Relaxed structures: Fm-3m NaF(100) on Fd-3m Gd2Ti2O7(100)

5 cells of NaF(100) on 1 of Gd2Ti2O7(100), with [031] along [011]; the film is strained by −0.3% and −0.3% in the plane and +0.4% along its normal. The learned potential PET-MAD placed the film on the substrate, for up to three pairs of terminations. DFT then relaxed up to 6 Å on each side of the interface, with the rest of the substrate held and the rest of the film rigid, and the same atoms of each slab alone.

The interface (40 F, 16 Gd, 40 Na, 56 O and 16 Ti atoms), relaxed in r2SCAN+rVV10:
168
Lattice="7.1646 0 0 0 7.1646 0 0 0 53.76" pbc="T T F"
O 5.513 2.291 6.868
Gd 5.752 0.437 8.12
Ti 5.379 3.554 8.122
O 6.356 5.143 8.605
O 3.74 3.996 8.723
O 3.885 0.129 9.022
O 1.278 2.473 9.147
O 5.597 2.273 9.396
O 0.008 0.127 9.752
Gd 3.258 2.054 9.985
Ti 0.162 1.99 10.428
Ti 7.054 5.514 10.377
Gd 3.554 5.621 10.382
O 0 3.735 11.279
O 1.519 5.792 11.349
O 5.591 5.749 11.412
O 3.566 3.656 11.537
O 1.574 1.573 11.607
O 5.838 1.506 11.762
O 3.573 7.155 12.155
Gd 5.361 3.546 12.808
Ti 1.835 0.036 12.872
Ti 5.386 0.123 12.85
Gd 1.836 3.604 12.872
O 0 0 13.637
O 2.122 1.461 14.104
O 5.043 1.461 14.104
O 0 3.582 14.104
O 2.122 5.704 14.104
O 5.043 5.704 14.104
O 3.582 3.582 14.572
Gd 0 1.791 15.371
Ti 3.582 1.791 15.371
Gd 0 5.373 15.371
Ti 3.582 5.373 15.371
O 3.582 0 16.17
O 0 0 16.637
O 2.122 2.122 16.637
O 5.043 2.122 16.637
O 2.122 5.043 16.637
O 5.043 5.043 16.637
O 0 3.582 17.105
Gd 1.791 0 17.904
Gd 5.373 0 17.904
Ti 1.791 3.582 17.904
Ti 5.373 3.582 17.904
O 3.582 3.582 18.703
O 3.582 0 19.17
O 1.461 2.122 19.17
O 5.704 2.122 19.17
O 1.461 5.043 19.17
O 5.704 5.043 19.17
O 0 0 19.638
Ti 0 1.791 20.437
Gd 3.582 1.791 20.437
Ti 0 5.373 20.437
Gd 3.582 5.373 20.437
O 0 3.582 21.236
O 1.461 1.461 21.703
O 5.704 1.461 21.703
O 3.582 3.582 21.703
O 1.461 5.704 21.703
O 5.704 5.704 21.703
O 3.582 0 22.171
Ti 5.4 7.133 22.933
Gd 1.768 3.647 23.013
Gd 5.413 3.565 22.968
Ti 1.783 7.064 22.954
O 7.147 7.155 23.684
O 2.265 5.701 24.053
O 5.125 5.625 24.221
O 7.152 3.55 24.334
O 2.004 1.444 24.369
O 5.1 1.41 24.422
O 3.585 3.463 24.562
Ti 3.473 1.671 25.405
Ti 3.708 5.221 25.407
Gd 7.139 1.563 25.467
Gd 6.809 5.192 25.872
O 3.586 7.089 26.06
O 1.975 4.931 26.399
O 4.798 4.789 26.742
O 0.308 7.095 26.917
O 0.097 3.222 27.147
O 2.786 2.083 27.159
Ti 1.787 3.618 27.627
Gd 2.236 6.79 27.829
O 2.016 4.792 28.926
F 2.516 0.299 30.022
Na 3.276 2.417 30.766
Na 6.147 3.738 30.777
Na 4.724 6.575 30.832
Na 0.314 0.858 30.853
F 5.352 1.567 30.895
F 1.085 2.897 30.994
Na 1.796 5.054 31.026
F 6.862 5.901 30.975
F 4.035 4.493 31.057
F 0.408 0.825 33.189
Na 5.407 1.588 33.164
F 3.238 2.26 33.176
Na 1.097 2.992 33.221
F 6.136 3.714 33.229
Na 3.994 4.422 33.241
F 1.83 5.184 33.248
Na 6.8 5.861 33.213
F 4.64 6.618 33.184
Na 2.531 0.152 33.311
F 2.53 0.14 35.536
Na 0.373 0.851 35.507
F 5.397 1.568 35.494
Na 3.257 2.29 35.506
F 1.107 2.994 35.511
Na 6.121 3.714 35.51
F 3.968 4.437 35.516
Na 1.811 5.147 35.523
F 6.826 5.869 35.51
Na 4.683 6.588 35.507
Na 2.532 0.135 37.806
F 0.383 0.851 37.806
Na 5.398 1.568 37.806
F 3.248 2.284 37.806
Na 1.099 3.001 37.806
F 6.114 3.717 37.806
Na 3.965 4.434 37.806
F 1.815 5.15 37.806
Na 6.831 5.866 37.806
F 4.681 6.583 37.806
F 2.532 0.135 40.087
Na 0.383 0.851 40.087
F 5.398 1.568 40.087
Na 3.248 2.284 40.087
F 1.099 3.001 40.087
Na 6.114 3.717 40.087
F 3.965 4.434 40.087
Na 1.815 5.15 40.087
F 6.831 5.866 40.087
Na 4.681 6.583 40.087
Na 2.532 0.135 42.368
F 0.383 0.851 42.368
Na 5.398 1.568 42.368
F 3.248 2.284 42.368
Na 1.099 3.001 42.368
F 6.114 3.717 42.368
Na 3.965 4.434 42.368
F 1.815 5.15 42.368
Na 6.831 5.866 42.368
F 4.681 6.583 42.368
F 2.538 0.139 44.658
Na 0.389 0.855 44.664
F 5.404 1.572 44.658
Na 3.254 2.288 44.664
F 1.105 3.005 44.658
Na 6.12 3.721 44.664
F 3.971 4.438 44.658
Na 1.822 5.154 44.664
F 6.837 5.871 44.658
Na 4.687 6.587 44.664
Na 2.533 0.134 46.941
Na 5.398 1.567 46.941
Na 1.1 3 46.941
Na 3.965 4.432 46.941
Na 6.831 5.865 46.941
F 0.384 0.851 46.977
F 3.25 2.284 46.977
F 6.115 3.717 46.977
F 1.817 5.15 46.977
F 4.682 6.583 46.977

The strained slab of Fm-3m NaF(100) alone (40 F and 40 Na atoms), relaxed in r2SCAN+rVV10:
80
Lattice="7.1646 0 0 0 7.1646 0 0 0 30.24" pbc="T T F"
F 2.535 0.122 7.098
Na 0.386 0.839 7.114
F 5.401 1.555 7.097
Na 3.251 2.273 7.114
F 1.102 2.989 7.098
Na 6.117 3.705 7.113
F 3.968 4.421 7.099
Na 1.819 5.138 7.116
F 6.834 5.854 7.098
Na 4.684 6.57 7.115
Na 2.534 0.125 9.398
F 0.385 0.841 9.4
Na 5.4 1.557 9.396
F 3.251 2.274 9.402
Na 1.101 2.991 9.398
F 6.117 3.707 9.401
Na 3.967 4.423 9.401
F 1.818 5.141 9.403
Na 6.833 5.857 9.398
F 4.684 6.573 9.403
F 2.535 0.128 11.695
Na 0.387 0.844 11.694
F 5.402 1.56 11.694
Na 3.252 2.276 11.695
F 1.103 2.993 11.694
Na 6.118 3.709 11.694
F 3.968 4.426 11.696
Na 1.819 5.143 11.696
F 6.834 5.859 11.695
Na 4.684 6.576 11.696
Na 2.535 0.127 13.987
F 0.385 0.844 13.987
Na 5.401 1.56 13.987
F 3.251 2.277 13.987
Na 1.102 2.993 13.987
F 6.117 3.709 13.987
Na 3.968 4.426 13.987
F 1.818 5.142 13.987
Na 6.834 5.859 13.987
F 4.684 6.575 13.987
F 2.535 0.127 16.268
Na 0.385 0.844 16.268
F 5.401 1.56 16.268
Na 3.251 2.277 16.268
F 1.102 2.993 16.268
Na 6.117 3.709 16.268
F 3.968 4.426 16.268
Na 1.818 5.142 16.268
F 6.834 5.859 16.268
Na 4.684 6.575 16.268
Na 2.535 0.127 18.549
F 0.385 0.844 18.549
Na 5.401 1.56 18.549
F 3.251 2.277 18.549
Na 1.102 2.993 18.549
F 6.117 3.709 18.549
Na 3.968 4.426 18.549
F 1.818 5.142 18.549
Na 6.834 5.859 18.549
F 4.684 6.575 18.549
F 2.541 0.131 20.839
Na 0.392 0.847 20.846
F 5.407 1.564 20.839
Na 3.257 2.28 20.846
F 1.108 2.997 20.839
Na 6.123 3.713 20.846
F 3.974 4.43 20.839
Na 1.824 5.146 20.846
F 6.84 5.863 20.839
Na 4.69 6.579 20.846
Na 2.535 0.126 23.122
Na 5.401 1.559 23.122
Na 1.103 2.992 23.122
Na 3.968 4.425 23.122
Na 6.834 5.858 23.122
F 0.387 0.844 23.159
F 3.252 2.277 23.159
F 6.118 3.709 23.159
F 1.82 5.142 23.159
F 4.685 6.575 23.159

The interface (40 F, 16 Gd, 40 Na, 56 O and 16 Ti atoms), relaxed in r2SCAN+rVV10:
168
Lattice="7.1646 0 0 0 7.1646 0 0 0 53.76" pbc="T T F"
O 5.03 2.014 6.77
O 5.033 5.145 6.766
Ti 4.949 3.58 7.674
Gd 5.477 7.16 7.684
O 3.422 3.583 8.802
O 3.854 -0.001 9.016
O 5.863 2.287 9.086
O 5.864 4.877 9.083
O 7.136 7.164 9.513
Gd 3.678 1.801 10.18
Gd 3.675 5.367 10.182
Ti 6.974 1.732 10.361
Ti 6.972 5.425 10.364
O 0.037 3.582 11.138
O 1.577 1.48 11.301
O 1.576 5.686 11.302
O 5.633 1.466 11.547
O 3.62 3.581 11.545
O 5.631 5.698 11.547
O 3.606 7.163 12.059
Ti 1.885 0 12.649
Gd 1.781 3.582 12.671
Gd 5.349 3.583 12.79
Ti 5.394 0 12.892
O 0 0 13.539
O 2.122 1.461 14.006
O 5.043 1.461 14.006
O 0 3.582 14.006
O 2.122 5.704 14.006
O 5.043 5.704 14.006
O 3.582 3.582 14.474
Gd 0 1.791 15.273
Ti 3.582 1.791 15.273
Gd 0 5.373 15.273
Ti 3.582 5.373 15.273
O 3.582 0 16.072
O 0 0 16.54
O 2.122 2.122 16.54
O 5.043 2.122 16.54
O 2.122 5.043 16.54
O 5.043 5.043 16.54
O 0 3.582 17.007
Gd 1.791 0 17.806
Gd 5.373 0 17.806
Ti 1.791 3.582 17.806
Ti 5.373 3.582 17.806
O 3.582 3.582 18.605
O 3.582 0 19.073
O 1.461 2.122 19.073
O 5.704 2.122 19.073
O 1.461 5.043 19.073
O 5.704 5.043 19.073
O 0 0 19.54
Ti 0 1.791 20.339
Gd 3.582 1.791 20.339
Ti 0 5.373 20.339
Gd 3.582 5.373 20.339
O 0 3.582 21.138
O 1.461 1.461 21.606
O 5.704 1.461 21.606
O 3.582 3.582 21.606
O 1.461 5.704 21.606
O 5.704 5.704 21.606
O 3.582 0 22.073
Ti 1.783 0 22.76
Gd 1.777 3.537 22.867
Gd 5.387 3.581 22.921
Ti 5.431 7.116 22.928
O 0.014 7.163 23.519
O 0.028 3.515 24.104
O 2.046 5.678 24.064
O 2.016 1.439 24.217
O 5.139 1.437 24.308
O 5.166 5.662 24.263
O 3.61 3.552 24.441
Ti 3.415 5.382 25.217
Ti 3.483 1.71 25.315
Gd 7.142 1.643 25.426
Gd 0.166 5.28 25.518
O 3.602 7.088 26.062
O 2.307 4.869 26.512
O 0.381 7.092 26.665
O 0.019 3.432 26.797
O 2.969 2.366 26.855
Ti 1.551 3.381 27.902
Gd 2.144 6.965 28.037
O 1.323 1.826 28.755
O 1.593 4.865 28.905
F 3.209 0.103 30.018
Na 0.865 1.224 30.947
Na 3.839 2.59 30.91
Na 6.816 4.011 30.91
Na 5.325 6.818 30.914
F 5.894 1.838 31.024
F 4.613 4.695 30.986
Na 2.392 5.286 31.009
F 0.301 6.239 31.068
F 1.754 3.192 31.272
F 1.001 1.091 33.318
Na 6.006 1.831 33.278
F 3.847 2.496 33.298
F 6.719 3.981 33.313
Na 4.576 4.662 33.263
F 2.437 5.442 33.308
Na 0.25 6.127 33.297
F 5.23 6.848 33.252
Na 3.118 0.394 33.417
Na 1.701 3.26 33.404
F 3.13 0.387 35.637
Na 0.971 1.097 35.618
F 5.996 1.811 35.596
Na 3.858 2.537 35.612
F 1.701 3.248 35.637
Na 6.705 3.966 35.603
F 4.559 4.684 35.592
Na 2.414 5.4 35.614
F 0.262 6.114 35.601
Na 5.281 6.827 35.592
Na 3.129 0.381 37.904
F 0.98 1.098 37.904
Na 5.995 1.814 37.904
F 3.846 2.531 37.904
Na 1.696 3.247 37.904
F 6.711 3.964 37.904
Na 4.562 4.68 37.904
F 2.413 5.397 37.904
Na 0.263 6.113 37.904
F 5.278 6.83 37.904
F 3.129 0.381 40.185
Na 0.98 1.098 40.185
F 5.995 1.814 40.185
Na 3.846 2.531 40.185
F 1.696 3.247 40.185
Na 6.711 3.964 40.185
F 4.562 4.68 40.185
Na 2.413 5.397 40.185
F 0.263 6.113 40.185
Na 5.278 6.83 40.185
Na 3.129 0.381 42.466
F 0.98 1.098 42.466
Na 5.995 1.814 42.466
F 3.846 2.531 42.466
Na 1.696 3.247 42.466
F 6.711 3.964 42.466
Na 4.562 4.68 42.466
F 2.413 5.397 42.466
Na 0.263 6.113 42.466
F 5.278 6.83 42.466
F 3.136 0.386 44.757
Na 0.986 1.102 44.763
F 6.001 1.819 44.757
Na 3.852 2.535 44.763
F 1.703 3.252 44.757
Na 6.717 3.967 44.763
F 4.569 4.684 44.757
Na 2.419 5.4 44.763
F 0.27 6.117 44.757
Na 5.285 6.833 44.763
Na 3.13 0.38 47.039
Na 5.996 1.813 47.039
Na 1.697 3.246 47.039
Na 4.563 4.679 47.039
Na 0.264 6.112 47.039
F 0.981 1.098 47.076
F 3.847 2.531 47.076
F 6.713 3.964 47.076
F 2.414 5.397 47.076
F 5.28 6.83 47.076
